Relaxed point defects in CaO (Fm-3m)

Each is one defect in a periodic cell, named by the atoms that it adds and removes. Nearby atoms may have rearranged, and its site needn't be the most stable one. Unless it was free, the lattice is the bulk crystal's, which may come from another functional.

Nb in place of one Ca atom (Ca26NbO27, charge +1, atomic moments summing to 1.7 μB), loosely relaxed in r2SCAN:
54
Lattice="-7.1919 0 7.1919 0 7.1919 7.1919 -7.1919 7.1919 0" pbc="T T T"
O -7.189 7.192 2.341
Ca -4.793 2.398 2.403
O -2.392 2.393 2.38
Ca -7.19 4.806 2.391
O -4.796 4.798 2.382
Ca -2.396 4.793 2.405
Ca -9.573 7.193 2.395
Ca -4.805 7.192 2.395
Ca -7.19 9.578 2.395
O -4.798 2.393 4.802
Ca -2.398 2.395 4.78
O -7.187 4.798 4.801
Ca -4.79 4.792 4.782
O -2.39 4.796 4.804
O -9.588 7.188 4.804
Ca -7.19 7.195 4.79
O -4.791 7.191 4.804
O -7.192 9.591 4.804
O -7.187 2.214 7.189
Ca -9.591 2.41 7.183
Ca -4.784 2.406 7.19
O -9.586 4.802 7.192
Ca -7.191 4.809 7.184
O -4.797 4.8 7.185
Ca -2.404 4.786 7.191
O -12.165 7.191 7.187
Ca -9.569 7.196 7.186
O -7.19 7.189 7.186
Ca -4.811 7.191 7.186
O -2.215 7.192 7.187
O -9.582 9.586 7.184
Ca -7.188 9.57 7.188
O -4.792 9.583 7.19
O -7.192 12.168 7.185
O -7.19 4.796 9.569
O -9.588 7.192 9.57
Ca -7.189 7.193 9.583
O -4.79 7.19 9.57
O -11.988 9.584 9.577
Ca -9.588 9.591 9.587
O -7.191 9.589 9.573
Ca -11.985 11.983 9.589
O -9.584 11.992 9.578
Ca -7.188 4.808 11.978
Ca -9.574 7.189 11.979
O -7.189 7.193 12.03
Ca -4.805 7.193 11.979
Ca -11.987 9.59 11.978
O -9.586 9.582 11.987
Ca -7.192 9.58 11.983
O -11.985 11.991 11.989
Ca -9.585 11.981 11.98
Nb -7.19 7.192 14.378
Ca -11.979 11.974 14.377

Nb in place of one Ca atom (Ca26NbO27, charge -1, atomic moments summing to 1.8 μB), loosely relaxed in r2SCAN:
54
Lattice="-7.1919 0 7.1919 0 7.1919 7.1919 -7.1919 7.1919 0" pbc="T T T"
O -2.395 2.399 2.392
Ca -7.191 4.816 2.377
O -4.793 4.793 2.394
O -7.189 7.192 2.406
Ca -7.189 9.567 2.377
O -4.794 2.399 4.793
Ca -2.398 2.393 4.787
Ca -9.585 4.802 4.79
O -7.186 4.794 4.799
Ca -4.789 4.799 4.788
O -2.394 4.793 4.792
O -9.58 7.193 4.798
Ca -7.19 7.192 4.793
O -4.8 7.19 4.795
O -7.192 9.589 4.799
Ca -4.794 9.582 4.792
O -7.191 2.365 7.187
Ca -12 4.817 7.188
O -9.579 4.792 7.188
Ca -7.191 4.804 7.188
O -4.801 4.793 7.187
Ca -2.38 4.818 7.188
O -11.969 7.189 7.185
Ca -9.582 7.191 7.189
O -7.189 7.191 7.186
Ca -4.798 7.193 7.185
O -2.41 7.195 7.187
Ca -12 9.565 7.19
O -9.579 9.59 7.186
Ca -7.189 9.579 7.188
O -4.801 9.591 7.189
Ca -2.38 9.566 7.186
O -7.188 12.018 7.187
Ca -9.59 4.799 9.586
O -7.191 4.794 9.576
Ca -4.794 4.801 9.586
Ca -12.008 7.193 9.556
O -9.579 7.191 9.578
Ca -7.189 7.191 9.579
O -4.799 7.194 9.575
Ca -2.369 7.191 9.559
O -11.983 9.593 9.585
Ca -9.587 9.583 9.584
O -7.19 9.589 9.576
Ca -4.791 9.585 9.587
O -9.589 11.983 9.584
Ca -7.188 4.816 11.997
Ca -9.563 7.193 12.008
O -7.19 7.191 11.966
Ca -4.818 7.191 12.005
O -9.589 9.593 11.979
Ca -7.192 9.567 11.997
O -11.982 11.982 11.98
Nb -7.19 7.191 14.378

Nb in place of one Ca atom (Ca26NbO27, charge -3), relaxed in r2SCAN:
54
Lattice="-7.1919 0 7.1919 0 7.1919 7.1919 -7.1919 7.1919 0" pbc="T T T"
O -2.406 2.405 2.405
O -4.782 4.783 2.406
O -7.188 7.193 2.479
O -4.783 2.405 4.783
Ca -2.394 2.397 4.791
Ca -9.582 4.797 4.792
O -7.189 4.803 4.797
Ca -4.792 4.794 4.792
O -2.403 4.786 4.78
O -9.581 7.191 4.798
Ca -7.192 7.193 4.78
O -4.8 7.192 4.796
O -7.19 9.581 4.796
Ca -4.797 9.585 4.795
Nb -7.19 0.001 7.188
Ca -4.849 2.342 7.188
O -7.193 2.506 7.185
O -9.584 4.801 7.187
Ca -7.188 4.793 7.189
O -4.804 4.809 7.187
Ca -2.338 4.851 7.186
O -11.889 7.188 7.186
Ca -9.593 7.195 7.19
O -7.19 7.192 7.187
Ca -4.787 7.191 7.187
O -2.49 7.196 7.187
O -9.576 9.577 7.186
Ca -7.192 9.591 7.187
O -4.796 9.585 7.189
O -7.186 11.879 7.188
Ca -7.188 2.34 9.525
Ca -12.038 7.192 9.53
Ca -7.192 12.046 9.526
Ca -9.531 14.38 9.532
Ca -9.587 4.793 9.58
O -7.194 4.805 9.58
Ca -4.797 4.795 9.581
O -9.579 7.187 9.579
Ca -7.189 7.194 9.593
O -4.799 7.194 9.577
O -11.973 9.598 9.594
Ca -9.584 9.585 9.581
O -7.188 9.582 9.578
Ca -4.795 9.588 9.583
O -9.599 11.974 9.592
O -7.191 7.192 11.894
Ca -7.188 4.852 12.042
Ca -9.534 7.191 12.037
Ca -4.848 7.19 12.035
Ca -7.19 9.531 12.039
O -9.599 9.6 11.967
O -11.971 11.974 11.968
Ca -9.524 9.528 14.378
Ca -12.048 12.049 14.378

Nb in place of one Ca atom (Ca26NbO27, charge -2, atomic moments summing to 0.9 μB), loosely relaxed in r2SCAN:
54
Lattice="-7.1919 0 7.1919 0 7.1919 7.1919 -7.1919 7.1919 0" pbc="T T T"
Ca -7.19 4.852 2.344
Ca -2.345 0.006 2.351
O -2.4 2.409 2.394
O -4.785 4.795 2.396
O -7.185 7.2 2.461
O -4.784 2.408 4.786
Ca -2.388 2.399 4.781
Ca -9.578 4.806 4.787
O -7.187 4.802 4.794
Ca -4.796 4.804 4.784
O -2.4 4.795 4.785
O -9.585 7.199 4.797
Ca -7.188 7.197 4.787
O -4.789 7.197 4.797
O -7.188 9.595 4.796
Nb -7.187 0.007 7.181
Ca -9.549 2.371 7.182
O -7.187 2.444 7.181
Ca -4.823 2.372 7.185
Ca -12.017 4.834 7.183
O -9.585 4.804 7.184
Ca -7.19 4.804 7.181
O -4.792 4.804 7.183
Ca -2.36 4.832 7.185
O -11.958 7.199 7.181
Ca -9.582 7.195 7.183
O -7.187 7.199 7.181
Ca -4.792 7.197 7.182
O -2.416 7.199 7.18
O -9.584 9.591 7.181
Ca -7.187 9.593 7.182
O -4.79 9.591 7.185
O -7.187 11.954 7.179
Ca -7.189 2.354 9.537
Ca -12.027 7.199 9.543
Ca -9.58 4.805 9.582
O -7.189 4.801 9.567
Ca -4.798 4.806 9.583
O -9.585 7.198 9.567
Ca -7.188 7.196 9.575
O -4.79 7.199 9.566
O -11.976 9.602 9.584
Ca -9.58 9.59 9.582
O -7.188 9.594 9.569
Ca -4.796 9.591 9.583
O -9.593 11.986 9.583
O -7.187 7.2 11.9
Ca -7.187 4.852 12.015
Ca -9.537 7.198 12.01
Ca -4.836 7.196 12.011
Ca -7.188 9.547 12.018
Ca -11.988 9.59 11.979
O -9.592 9.601 11.97
O -11.975 11.986 11.971

Nb in place of one Ca atom (Ca26NbO27, atomic moments summing to 2.5 μB), loosely relaxed in r2SCAN:
54
Lattice="-7.1919 0 7.1919 0 7.1919 7.1919 -7.1919 7.1919 0" pbc="T T T"
Ca -4.792 2.397 2.394
O -2.395 2.396 2.391
O -4.794 4.795 2.392
O -7.19 7.192 2.358
O -4.794 2.397 4.792
Ca -2.396 2.396 4.788
Ca -9.587 4.793 4.792
O -7.189 4.799 4.792
Ca -4.792 4.795 4.79
O -2.393 4.795 4.793
O -9.583 7.191 4.793
Ca -7.19 7.192 4.794
O -4.796 7.193 4.793
O -7.19 9.585 4.794
O -7.19 2.367 7.188
Ca -4.807 2.382 7.188
O -9.584 4.799 7.189
Ca -7.19 4.801 7.186
O -4.797 4.798 7.188
Ca -2.381 4.81 7.189
O -12.015 7.19 7.186
Ca -9.58 7.193 7.187
O -7.189 7.192 7.186
Ca -4.798 7.191 7.187
O -2.363 7.194 7.187
O -9.582 9.585 7.186
Ca -7.19 9.582 7.188
O -4.795 9.585 7.188
O -7.189 12.016 7.186
Ca -7.19 2.383 9.57
Ca -9.588 4.794 9.587
O -7.191 4.798 9.58
Ca -4.793 4.794 9.585
Ca -11.998 7.192 9.569
O -9.583 7.191 9.581
Ca -7.19 7.191 9.577
O -4.796 7.192 9.58
Ca -2.381 7.192 9.57
O -11.985 9.588 9.584
Ca -9.587 9.589 9.583
O -7.189 9.585 9.582
O -9.587 11.987 9.585
Ca -7.19 12 9.568
Ca -7.189 4.809 11.996
Ca -9.573 7.191 11.996
O -7.189 7.192 12.012
Ca -4.806 7.192 11.996
Ca -11.985 9.59 11.983
O -9.587 9.588 11.981
Ca -7.191 9.576 11.997
O -11.984 11.988 11.982
Nb -7.189 7.192 14.377
Ca -9.571 9.575 14.378
Ca -12 12 14.379

Nb in place of one Ca atom (Ca26NbO27, charge +2, atomic moments summing to 0.9 μB), relaxed in r2SCAN:
54
Lattice="-7.1919 0 7.1919 0 7.1919 7.1919 -7.1919 7.1919 0" pbc="T T T"
O -7.19 7.192 2.201
Ca -4.787 2.398 2.398
O -2.383 2.392 2.38
Ca -7.19 4.786 2.418
O -4.805 4.799 2.38
Ca -2.401 4.794 2.398
Ca -7.19 9.598 2.418
Ca -4.788 0 4.787
O -4.805 2.393 4.803
Ca -2.4 2.397 4.785
O -7.189 4.795 4.802
Ca -4.787 4.794 4.784
O -2.383 4.799 4.803
O -9.577 7.191 4.8
Ca -7.19 7.192 4.794
O -4.802 7.192 4.8
O -7.19 9.588 4.801
O -7.187 2.056 7.186
Ca -11.957 4.786 7.187
O -9.574 4.795 7.188
Ca -7.189 4.842 7.187
O -4.805 4.794 7.187
Ca -2.421 4.788 7.188
O -12.176 7.192 7.188
Ca -9.58 7.193 7.188
O -7.189 7.192 7.186
Ca -4.8 7.19 7.188
O -2.204 7.192 7.187
Ca -7.19 9.541 7.187
Ca -11.958 9.596 7.188
O -9.574 9.589 7.187
O -4.805 9.588 7.188
Ca -2.422 9.597 7.187
O -7.191 12.327 7.187
O -7.19 4.796 9.572
Ca -11.98 7.192 9.588
O -9.578 7.192 9.575
Ca -7.19 7.192 9.579
O -4.802 7.192 9.575
Ca -2.4 7.192 9.588
O -11.997 9.585 9.572
Ca -9.592 9.59 9.589
O -7.19 9.588 9.572
Ca -11.98 11.986 9.589
O -9.575 11.991 9.573
Ca -7.19 4.786 11.956
Ca -9.592 7.191 11.979
Ca -11.979 9.59 11.977
O -9.574 9.584 11.994
Ca -7.19 9.598 11.955
O -11.997 11.992 11.994
Ca -9.592 11.985 11.977
O -7.19 7.192 12.172
Nb -7.19 7.191 14.379

Nb in place of one Ca atom (Ca63NbO64, charge +3), relaxed in r2SCAN:
128
Lattice="-9.5892 0 9.5892 0 9.5892 9.5892 -9.5892 9.5892 0" pbc="T T T"
Ca -2.429 2.428 0
Ca -4.794 4.794 0
Ca -7.161 7.16 0
O -9.59 9.589 2.055
Ca -2.429 0 2.429
Ca -4.799 2.404 2.405
O -2.376 2.376 2.376
Ca 0 2.428 2.429
Ca -7.185 4.79 2.404
O -4.795 4.795 2.389
Ca -2.404 4.799 2.404
Ca -9.589 7.16 2.429
O -7.213 7.213 2.376
Ca -4.79 7.185 2.404
Ca -7.161 9.589 2.429
Ca -4.794 0 4.794
Ca -7.185 2.404 4.79
O -4.795 2.389 4.795
Ca -2.404 2.404 4.799
Ca -9.589 4.794 4.795
O -7.2 4.794 4.795
Ca -4.794 4.794 4.795
O -2.389 4.795 4.795
Ca 0 4.794 4.794
O -9.589 7.215 4.772
Ca -7.185 7.185 4.799
O -4.794 7.201 4.795
Ca -2.404 7.185 4.79
O -11.963 9.59 4.773
O -7.215 9.589 4.772
Ca -4.794 9.589 4.795
O -9.59 11.963 4.773
Ca -9.589 9.589 4.867
Ca -7.161 0 7.161
Ca -9.589 2.428 7.161
O -7.213 2.376 7.213
Ca -4.79 2.404 7.185
O -9.589 4.772 7.215
Ca -7.185 4.799 7.185
O -4.795 4.794 7.201
Ca -2.404 4.79 7.185
O -11.984 7.193 7.193
Ca -9.589 7.191 7.192
O -7.193 7.194 7.194
Ca -4.798 7.185 7.185
O -2.376 7.213 7.213
Ca 0.001 7.16 7.161
O -14.406 9.589 7.215
Ca -11.987 9.589 7.191
O -9.59 9.589 7.186
Ca -7.192 9.589 7.192
O -4.772 9.589 7.215
Ca -2.429 9.589 7.161
O -11.985 11.985 7.194
Ca -9.589 11.987 7.191
O -7.193 11.984 7.194
O -9.589 14.406 7.215
Nb -9.588 0.001 9.589
O -9.59 2.056 9.59
Ca -7.161 2.428 9.589
O -11.963 4.772 9.59
O -7.215 4.772 9.589
Ca -4.794 4.794 9.589
Ca -9.589 4.868 9.589
O -14.406 7.215 9.589
Ca -11.987 7.191 9.589
O -9.59 7.186 9.59
Ca -7.192 7.191 9.589
O -4.772 7.215 9.589
Ca -2.429 7.16 9.589
O -17.122 9.589 9.589
Ca -14.31 9.589 9.589
O -11.992 9.589 9.589
Ca -9.589 9.59 9.589
O -7.185 9.589 9.59
Ca -4.867 9.589 9.589
O -2.055 9.589 9.59
O -14.406 11.963 9.589
Ca -11.987 11.986 9.589
O -9.589 11.993 9.589
Ca -7.191 11.987 9.589
O -4.772 11.963 9.59
Ca -9.589 14.311 9.589
O -11.963 14.406 9.589
O -7.215 14.406 9.589
O -9.589 17.123 9.589
O -9.59 4.772 11.963
O -11.985 7.194 11.985
Ca -9.589 7.191 11.987
O -7.193 7.194 11.984
O -14.407 9.589 11.963
Ca -11.987 9.589 11.987
O -9.589 9.589 11.992
Ca -7.191 9.589 11.988
O -4.773 9.59 11.963
O -16.802 11.966 11.965
Ca -14.379 11.993 11.994
O -11.984 11.985 11.985
Ca -9.589 11.986 11.987
O -7.194 11.985 11.985
Ca -16.774 14.388 11.993
O -14.384 14.384 11.978
Ca -11.993 14.38 11.993
O -9.589 14.406 11.963
Ca -14.388 16.774 11.993
O -11.965 16.803 11.965
Ca -9.589 9.589 14.311
O -9.589 7.215 14.406
O -11.963 9.589 14.407
O -7.215 9.589 14.406
Ca -16.774 11.993 14.388
O -14.384 11.978 14.384
Ca -11.993 11.993 14.38
O -9.589 11.963 14.407
O -16.789 14.383 14.384
Ca -14.384 14.384 14.384
O -11.978 14.384 14.384
Ca -16.774 16.774 14.379
O -14.383 16.79 14.384
Ca -11.993 16.774 14.388
Ca -14.388 11.993 16.775
O -11.965 11.965 16.802
Ca -16.774 14.379 16.774
O -14.384 14.383 16.79
Ca -11.993 14.388 16.775
O -16.802 16.802 16.802
Ca -14.379 16.774 16.774
O -9.589 9.588 17.122

Nb in place of one Ca atom (Ca26NbO27, charge +3), loosely relaxed in HSE06:
54
Lattice="-7.1919 0 7.1919 0 7.1919 7.1919 -7.1919 7.1919 0" pbc="T T T"
O -7.19 7.19 2.038
Ca -4.786 2.405 2.399
O -2.377 2.38 2.375
O -4.81 4.813 2.374
Ca -2.402 4.788 2.399
O -4.81 2.379 4.807
Ca -2.402 2.404 4.784
O -7.189 4.802 4.798
Ca -4.785 4.787 4.783
O -2.376 4.812 4.807
O -9.58 7.192 4.797
Ca -7.19 7.192 4.834
O -4.801 7.191 4.798
O -7.19 9.581 4.796
Nb -7.186 0.003 7.185
O -7.189 2.046 7.186
Ca -4.769 2.42 7.187
O -9.581 4.8 7.187
Ca -7.19 4.842 7.188
O -4.802 4.802 7.187
Ca -2.42 4.769 7.186
O -12.336 7.192 7.188
Ca -9.54 7.191 7.187
O -7.189 7.193 7.187
Ca -4.837 7.191 7.188
O -2.039 7.189 7.187
Ca -7.19 9.546 7.186
O -9.579 9.579 7.188
O -4.799 9.582 7.187
O -7.192 12.342 7.188
Ca -7.19 7.19 9.539
Ca -7.19 2.419 9.607
O -7.189 4.8 9.578
Ca -11.961 7.192 9.609
O -9.579 7.193 9.576
O -4.801 7.192 9.578
Ca -2.42 7.193 9.608
O -12.003 9.571 9.566
Ca -9.595 9.597 9.593
O -7.19 9.579 9.576
Ca -11.977 11.98 9.591
O -9.568 12.006 9.566
Ca -7.189 11.96 9.609
Ca -7.189 4.771 11.959
Ca -9.612 7.192 11.958
Ca -4.769 7.191 11.959
Ca -11.977 9.596 11.974
O -9.569 9.571 12.001
Ca -7.19 9.613 11.958
O -12.002 12.004 12
Ca -9.594 11.979 11.974
O -7.191 7.192 12.334
Ca -9.611 9.612 14.38
Ca -11.961 11.962 14.379

Nb in place of one Ca atom (Ca26NbO27, charge +2, atomic moments summing to 0.9 μB), relaxed in HSE06:
54
Lattice="-7.1919 0 7.1919 0 7.1919 7.1919 -7.1919 7.1919 0" pbc="T T T"
O -7.19 7.192 2.186
Ca -4.786 2.4 2.399
O -2.382 2.391 2.379
Ca -7.189 4.79 2.419
O -4.806 4.8 2.378
Ca -2.401 4.791 2.399
Ca -7.19 9.594 2.419
O -4.806 2.392 4.804
Ca -2.401 2.399 4.783
O -7.19 4.793 4.803
Ca -4.786 4.793 4.783
O -2.382 4.799 4.804
O -9.579 7.191 4.797
Ca -7.19 7.192 4.801
O -4.8 7.193 4.798
O -7.19 9.59 4.802
O -7.188 2.035 7.187
Ca -11.956 4.79 7.186
O -9.574 4.793 7.188
O -4.805 4.792 7.186
Ca -2.421 4.792 7.188
Ca -7.189 4.854 7.188
O -12.191 7.191 7.187
Ca -9.575 7.193 7.187
O -7.19 7.192 7.187
Ca -4.805 7.19 7.187
O -2.188 7.193 7.187
Ca -7.19 9.529 7.187
Ca -11.958 9.592 7.188
O -9.574 9.591 7.186
O -4.805 9.59 7.188
Ca -2.423 9.594 7.186
O -7.191 12.347 7.187
O -7.19 4.793 9.573
Ca -11.983 7.192 9.586
O -9.579 7.192 9.577
Ca -7.19 7.192 9.573
O -4.8 7.192 9.577
Ca -2.396 7.192 9.586
O -11.998 9.583 9.572
Ca -9.593 9.592 9.59
O -7.19 9.59 9.572
Ca -11.978 11.984 9.589
O -9.574 11.992 9.572
Ca -7.19 4.79 11.956
Ca -9.589 7.191 11.981
Ca -4.791 7.192 11.981
Ca -11.978 9.593 11.976
O -9.574 9.582 11.995
Ca -7.19 9.593 11.955
O -11.998 11.993 11.994
Ca -9.594 11.983 11.976
O -7.19 7.192 12.188
Nb -7.19 7.191 14.379

Nb in place of one Ca atom (Ca26NbO27, charge +1, atomic moments summing to 1.7 μB), relaxed in HSE06:
54
Lattice="-7.1919 0 7.1919 0 7.1919 7.1919 -7.1919 7.1919 0" pbc="T T T"
O -7.19 7.191 2.33
Ca -4.791 2.399 2.4
O -2.391 2.393 2.381
Ca -7.19 4.809 2.395
O -4.797 4.799 2.381
Ca -2.397 4.793 2.401
Ca -9.572 7.193 2.396
Ca -4.807 7.192 2.395
Ca -7.19 9.574 2.397
O -4.797 2.393 4.801
Ca -2.397 2.397 4.781
O -7.189 4.791 4.803
Ca -4.79 4.793 4.782
O -2.39 4.798 4.801
O -9.592 7.19 4.804
Ca -7.19 7.193 4.788
O -4.788 7.192 4.803
O -7.19 9.594 4.805
O -7.188 2.196 7.188
Ca -4.782 2.406 7.188
O -9.585 4.798 7.189
Ca -7.19 4.81 7.186
O -4.797 4.799 7.186
Ca -2.405 4.786 7.189
O -12.185 7.193 7.187
Ca -9.572 7.193 7.187
O -7.19 7.191 7.187
Ca -4.808 7.192 7.187
O -2.194 7.192 7.187
O -9.582 9.586 7.185
Ca -7.189 9.572 7.188
O -4.794 9.586 7.188
O -7.191 12.186 7.186
O -7.19 4.79 9.57
O -9.591 7.192 9.571
Ca -7.189 7.192 9.587
O -4.788 7.192 9.571
O -11.988 9.585 9.575
Ca -9.588 9.59 9.589
O -7.19 9.593 9.571
Ca -11.984 11.985 9.59
O -9.583 11.991 9.576
Ca -7.188 4.81 11.977
Ca -9.572 7.191 11.979
O -7.19 7.192 12.045
Ca -4.808 7.192 11.978
Ca -11.984 9.591 11.976
O -9.584 9.583 11.99
Ca -7.19 9.575 11.979
O -11.987 11.991 11.99
Ca -9.587 11.983 11.977
Nb -7.19 7.191 14.38
Ca -9.596 9.599 14.377
Ca -11.975 11.977 14.378

Nb in place of one Ca atom (Ca26NbO27, atomic moments summing to 2.4 μB), loosely relaxed in HSE06:
54
Lattice="-7.1919 0 7.1919 0 7.1919 7.1919 -7.1919 7.1919 0" pbc="T T T"
O -7.19 7.193 2.347
O -2.393 2.395 2.393
Ca -7.189 4.809 2.382
O -4.794 4.796 2.39
O -4.793 2.393 4.79
Ca -2.395 2.4 4.792
O -7.191 4.797 4.795
Ca -4.793 4.792 4.789
O -2.394 4.798 4.789
O -9.584 7.193 4.793
Ca -7.19 7.191 4.782
O -4.795 7.19 4.794
O -7.188 9.585 4.792
Nb -7.191 0 7.19
O -7.192 2.353 7.186
Ca -4.806 2.386 7.185
Ca -11.996 4.81 7.187
O -9.582 4.796 7.183
Ca -7.188 4.786 7.189
O -4.796 4.8 7.187
Ca -2.381 4.806 7.183
O -12.032 7.193 7.188
Ca -9.597 7.19 7.187
O -7.191 7.192 7.189
Ca -4.785 7.193 7.188
O -2.35 7.191 7.187
O -9.584 9.583 7.19
Ca -7.191 9.598 7.185
O -4.797 9.587 7.185
Ca -2.383 9.574 7.19
O -7.188 12.032 7.189
Ca -7.19 2.384 9.57
Ca -9.587 4.794 9.582
O -7.189 4.798 9.582
Ca -11.998 7.192 9.572
O -9.584 7.192 9.58
Ca -7.189 7.192 9.597
O -4.795 7.191 9.581
Ca -2.382 7.192 9.571
O -11.987 9.586 9.58
Ca -9.589 9.591 9.589
O -7.19 9.587 9.579
Ca -4.792 9.59 9.583
Ca -11.982 11.985 9.585
O -9.584 11.989 9.578
Ca -7.191 4.807 11.997
Ca -9.573 7.193 11.995
O -7.19 7.191 12.031
Ca -4.806 7.19 11.996
Ca -11.982 9.588 11.978
O -9.583 9.589 11.987
Ca -7.188 9.574 11.993
O -11.987 11.987 11.984
Ca -9.589 11.988 11.976

Nb in place of one Ca atom (Ca26NbO27, charge -1, atomic moments summing to 1.7 μB), relaxed in HSE06:
54
Lattice="-7.1919 0 7.1919 0 7.1919 7.1919 -7.1919 7.1919 0" pbc="T T T"
Ca -4.789 2.393 2.396
O -2.395 2.401 2.392
Ca -7.192 4.827 2.372
O -4.793 4.791 2.394
Ca -9.546 7.19 2.355
O -7.189 7.192 2.434
Ca -7.189 9.556 2.372
O -4.793 2.4 4.791
Ca -2.399 2.393 4.785
Ca -9.586 4.801 4.789
O -7.187 4.79 4.799
Ca -4.788 4.798 4.787
O -2.394 4.791 4.79
O -9.583 7.193 4.798
Ca -7.191 7.192 4.787
O -4.799 7.191 4.795
O -7.192 9.594 4.799
Ca -4.793 9.582 4.791
O -7.189 2.365 7.187
Ca -12.005 4.828 7.187
O -9.578 4.789 7.187
Ca -7.19 4.788 7.187
O -4.802 4.79 7.186
Ca -2.376 4.827 7.188
O -11.941 7.19 7.186
Ca -9.588 7.192 7.189
O -7.189 7.192 7.187
Ca -4.791 7.192 7.186
O -2.438 7.193 7.188
Ca -12.003 9.556 7.189
O -9.577 9.593 7.185
Ca -7.189 9.596 7.187
O -4.802 9.595 7.189
Ca -2.375 9.555 7.185
O -7.19 12.019 7.187
Ca -12.023 7.194 9.543
Ca -9.591 4.799 9.586
O -7.191 4.79 9.575
Ca -4.793 4.802 9.586
O -9.581 7.19 9.58
Ca -7.189 7.192 9.586
O -4.797 7.194 9.577
O -11.982 9.595 9.587
Ca -9.587 9.582 9.584
O -7.189 9.594 9.575
O -9.59 11.98 9.585
O -7.191 7.192 11.94
Ca -7.187 4.828 12.002
Ca -9.548 7.193 12.023
Ca -4.834 7.191 12.02
O -9.59 9.595 11.977
Ca -7.192 9.556 12.002
O -11.981 11.98 11.979
Nb -7.19 7.192 14.379

Nb in place of one Ca atom (Ca26NbO27, charge -2, atomic moments summing to 0.8 μB), relaxed in HSE06:
54
Lattice="-7.1919 0 7.1919 0 7.1919 7.1919 -7.1919 7.1919 0" pbc="T T T"
Ca -7.189 4.861 2.338
Ca -9.526 7.197 2.343
O -2.402 2.41 2.392
O -4.782 4.794 2.394
O -7.186 7.197 2.502
O -4.783 2.409 4.783
Ca -2.388 2.4 4.779
Ca -9.578 4.806 4.786
O -7.186 4.802 4.798
Ca -4.795 4.804 4.781
O -2.4 4.794 4.784
O -9.585 7.199 4.8
Ca -7.188 7.198 4.792
O -4.791 7.198 4.798
O -7.188 9.595 4.8
Nb -7.187 0.007 7.182
Ca -9.543 2.363 7.181
Ca -4.829 2.365 7.185
O -7.186 2.461 7.182
Ca -12.024 4.841 7.182
O -9.584 4.804 7.184
Ca -7.188 4.797 7.181
O -4.793 4.804 7.181
Ca -2.354 4.839 7.185
O -11.935 7.198 7.182
Ca -9.591 7.197 7.183
O -7.187 7.2 7.182
Ca -4.783 7.197 7.181
O -2.439 7.198 7.182
O -9.582 9.591 7.18
Ca -7.187 9.601 7.183
O -4.791 9.591 7.184
O -7.188 11.936 7.181
Ca -12.039 7.199 9.534
Ca -14.38 9.533 9.531
Ca -9.58 4.805 9.583
O -7.188 4.801 9.564
Ca -4.797 4.807 9.582
O -9.585 7.198 9.565
Ca -7.187 7.196 9.573
O -4.79 7.2 9.564
O -11.974 9.603 9.585
Ca -9.579 9.591 9.58
O -7.187 9.593 9.566
Ca -4.796 9.592 9.583
O -9.594 11.985 9.585
O -7.189 7.199 11.862
Ca -7.187 4.863 12.023
Ca -9.528 7.198 12.021
Ca -4.849 7.197 12.02
Ca -7.189 9.535 12.025
Ca -11.989 9.59 11.978
O -9.595 9.603 11.969
O -11.972 11.984 11.97

Nb in place of one Ca atom (Ca26NbO27, charge -3), relaxed in HSE06:
54
Lattice="-7.1919 0 7.1919 0 7.1919 7.1919 -7.1919 7.1919 0" pbc="T T T"
O -2.407 2.407 2.407
O -4.781 4.783 2.407
O -7.189 7.192 2.499
O -4.781 2.408 4.781
Ca -9.582 4.798 4.794
O -7.19 4.804 4.799
Ca -4.794 4.796 4.792
O -2.405 4.784 4.78
O -9.579 7.191 4.8
Ca -7.191 7.191 4.785
O -4.802 7.193 4.798
Ca -9.584 9.587 4.792
O -7.189 9.579 4.798
Ca -4.797 9.586 4.795
Ca -4.858 2.332 7.188
O -7.192 2.518 7.186
O -9.582 4.801 7.187
Ca -7.188 4.794 7.188
O -4.806 4.81 7.186
Ca -2.329 4.861 7.187
O -11.873 7.189 7.186
Ca -9.59 7.194 7.188
O -7.19 7.191 7.187
Ca -4.79 7.191 7.186
O -2.507 7.195 7.188
O -9.573 9.575 7.186
Ca -7.191 9.589 7.187
O -4.797 9.583 7.188
O -7.187 11.866 7.188
Ca -7.188 2.329 9.515
Ca -12.048 7.193 9.52
Ca -7.192 12.056 9.517
Ca -9.521 14.381 9.522
Ca -9.585 4.795 9.58
O -7.193 4.805 9.577
Ca -4.798 4.798 9.581
O -9.577 7.188 9.577
Ca -7.189 7.193 9.589
O -4.8 7.194 9.575
O -11.971 9.601 9.595
Ca -9.582 9.585 9.58
O -7.187 9.58 9.575
Ca -4.795 9.587 9.581
O -9.601 11.973 9.594
O -7.191 7.191 11.875
Ca -9.524 7.192 12.047
Ca -4.858 7.192 12.045
Ca -7.19 9.52 12.049
O -9.601 9.602 11.966
O -11.97 11.974 11.966
Ca -7.189 4.863 12.051
Nb -7.19 7.192 14.379
Ca -9.514 9.517 14.378
Ca -12.057 12.059 14.379
